Relaxed structures: Ti4CdAg

In Ti4CdAg, a fraction x of the Ag atoms was replaced by Cu. Every composition used one cell of 12 atoms with 2 of these sites, and the atoms and the lattice relaxed.

Ti4CdAg (Pmmn), relaxed in r2SCAN:
{"group": "Pmmn", "origin": 2, "cell": {"a": 2.875, "b": 12.834, "c": 5.726}, "sites": [["Ag", "2a", 0.25, 0.25, 0.8749], ["Cd", "2a", 0.25, 0.25, 0.3756], ["Ti", "4e", 0.25, 0.5748, 0.3744], ["Ti", "4e", 0.25, 0.575, 0.8759]]}

Ti8Cd2CuAg (Pmm2), relaxed in PBEsol:
{"group": "Pmm2", "cell": {"a": 2.872, "b": 12.136, "c": 5.735}, "sites": [["Ag", "1d", 0.5, 0.5, 0.2488], ["Cd", "1a", 0, 0, 0.9988], ["Cd", "1d", 0.5, 0.5, 0.7543], ["Cu", "1a", 0, 0, 0.5005], ["Ti", "2g", 0, 0.3185, 0.0019], ["Ti", "2g", 0, 0.3246, 0.4973], ["Ti", "2h", 0.5, 0.164, 0.2615], ["Ti", "2h", 0.5, 0.1648, 0.7381]]}

Ti4CdCu (Pmmn), relaxed in PBEsol:
{"group": "Pmmn", "origin": 2, "cell": {"a": 2.959, "b": 10.315, "c": 6.375}, "sites": [["Cd", "2a", 0.25, 0.25, 0.3946], ["Cu", "2a", 0.25, 0.25, 0.8331], ["Ti", "4e", 0.25, 0.5688, 0.3523], ["Ti", "4e", 0.25, 0.5971, 0.9059]]}
